Relaxed surfaces of BiVO4 (Pbcn)

Miller indices refer to the conventional cell with roughly a = 5.1 Å, b = 12.0 Å, c = 5.3 Å. A slab's termination, or an adsorbate's site, needn't be the most stable one. Unless it was free, the lattice is the bulk crystal's, which may come from another functional.

A (010) slab with OH added as an adsorbate (4 Bi, 1 H, 17 O and 4 V atoms, net moment 1 μB), relaxed in r2SCAN with the first 16 atoms held:
26
Lattice="5.023 0 0 0 5.3067 0 0 0 25.159" pbc="T T F"
O 0.751 0.199 6.042
O 4.272 2.455 6.042
V 0 1.327 6.984
Bi 2.511 3.98 7.035
O 3.729 0.439 7.9
O 1.294 2.214 7.9
O 3.702 3.129 8.759
O 1.321 4.831 8.759
V 0 3.98 9.616
Bi 2.511 1.327 9.664
O 0.699 2.861 10.632
O 4.324 5.099 10.632
O 1.813 0.208 12.027
O 3.21 2.445 12.027
V 2.511 1.327 13.043
Bi 0 3.98 12.995
O 1.159 2.188 13.846
O 3.808 0.497 13.974
O 3.671 3.165 14.723
O 1.256 4.896 14.667
Bi 0.125 1.279 15.615
V 2.611 4.181 15.721
O 2.33 0.657 16.607
O 1.818 3.206 16.712
O 4.136 4.702 16.659
H 2.428 0.68 17.565

A (010) slab with OH added as an adsorbate (4 Bi, 1 H, 17 O and 4 V atoms, net moment 1 μB), relaxed in r2SCAN with the first 16 atoms held:
26
Lattice="5.023 0 0 0 5.3067 0 0 0 25.159" pbc="T T F"
O 0.751 0.199 6.042
O 4.272 2.455 6.042
V 0 1.327 6.984
Bi 2.511 3.98 7.035
O 3.729 0.439 7.9
O 1.294 2.214 7.9
O 3.702 3.129 8.759
O 1.321 4.831 8.759
V 0 3.98 9.616
Bi 2.511 1.327 9.664
O 0.699 2.861 10.632
O 4.324 5.099 10.632
O 1.813 0.208 12.027
O 3.21 2.445 12.027
V 2.511 1.327 13.043
Bi 0 3.98 12.995
O 3.824 0.451 13.887
O 1.231 2.201 13.918
O 3.806 3.13 14.77
O 1.191 4.874 14.799
Bi 5.013 1.235 15.707
V 2.571 4.058 15.675
O 3.374 5.274 16.534
O 1.939 2.992 16.715
O 0.722 0.741 17.69
H 1.492 1.311 17.862

A (010) slab with OH added as an adsorbate (4 Bi, 1 H, 17 O and 4 V atoms, net moment 1 μB), relaxed in r2SCAN with the first 16 atoms held:
26
Lattice="5.023 0 0 0 5.3067 0 0 0 25.159" pbc="T T F"
O 0.751 0.199 6.042
O 4.272 2.455 6.042
V 0 1.327 6.984
Bi 2.511 3.98 7.035
O 3.729 0.439 7.9
O 1.294 2.214 7.9
O 3.702 3.129 8.759
O 1.321 4.831 8.759
V 0 3.98 9.616
Bi 2.511 1.327 9.664
O 0.699 2.861 10.632
O 4.324 5.099 10.632
O 1.813 0.208 12.027
O 3.21 2.445 12.027
V 2.511 1.327 13.043
Bi 0 3.98 12.995
O 3.86 0.467 13.825
O 1.32 2.256 14.041
O 1.211 4.878 14.725
O 3.914 3.077 14.768
Bi 5.014 1.251 15.626
V 2.32 3.648 15.554
O 1.773 2.485 16.646
O 3.157 4.855 16.676
H 2.202 1.029 17.441
O 2.12 0.054 17.57

A (010) slab (4 Bi, 16 O and 4 V atoms), relaxed in HSE06+D4 with the first 16 atoms held:
24
Lattice="5.023 0 0 0 5.3067 0 0 0 25.159" pbc="T T F"
O 0.751 0.199 6.042
O 4.272 2.455 6.042
V 0 1.327 6.984
Bi 2.511 3.98 7.035
O 3.729 0.439 7.9
O 1.294 2.214 7.9
O 3.702 3.129 8.759
O 1.321 4.831 8.759
V 0 3.98 9.616
Bi 2.511 1.327 9.664
O 0.699 2.861 10.632
O 4.324 5.099 10.632
O 1.813 0.208 12.027
O 3.21 2.445 12.027
V 2.511 1.327 13.043
Bi 0 3.98 12.995
O 3.831 0.482 13.884
O 1.192 2.171 13.884
O 3.805 3.097 14.738
O 1.218 4.863 14.738
Bi 0 1.327 15.574
V 2.511 3.98 15.651
O 1.769 2.865 16.581
O 3.254 5.095 16.581

A (010) slab with OH added as an adsorbate (4 Bi, 1 H, 17 O and 4 V atoms, net moment 1 μB), relaxed in HSE06+D4 with the first 16 atoms held:
26
Lattice="5.023 0 0 0 5.3067 0 0 0 25.159" pbc="T T F"
O 0.751 0.199 6.042
O 4.272 2.455 6.042
V 0 1.327 6.984
Bi 2.511 3.98 7.035
O 3.729 0.439 7.9
O 1.294 2.214 7.9
O 3.702 3.129 8.759
O 1.321 4.831 8.759
V 0 3.98 9.616
Bi 2.511 1.327 9.664
O 0.699 2.861 10.632
O 4.324 5.099 10.632
O 1.813 0.208 12.027
O 3.21 2.445 12.027
V 2.511 1.327 13.043
Bi 0 3.98 12.995
O 1.164 2.182 13.834
O 3.807 0.508 13.957
O 1.25 4.886 14.646
O 3.67 3.193 14.71
Bi 0.135 1.268 15.572
V 2.607 4.182 15.698
O 2.315 0.636 16.569
O 4.126 4.703 16.646
O 1.834 3.209 16.672
H 2.409 0.667 17.524
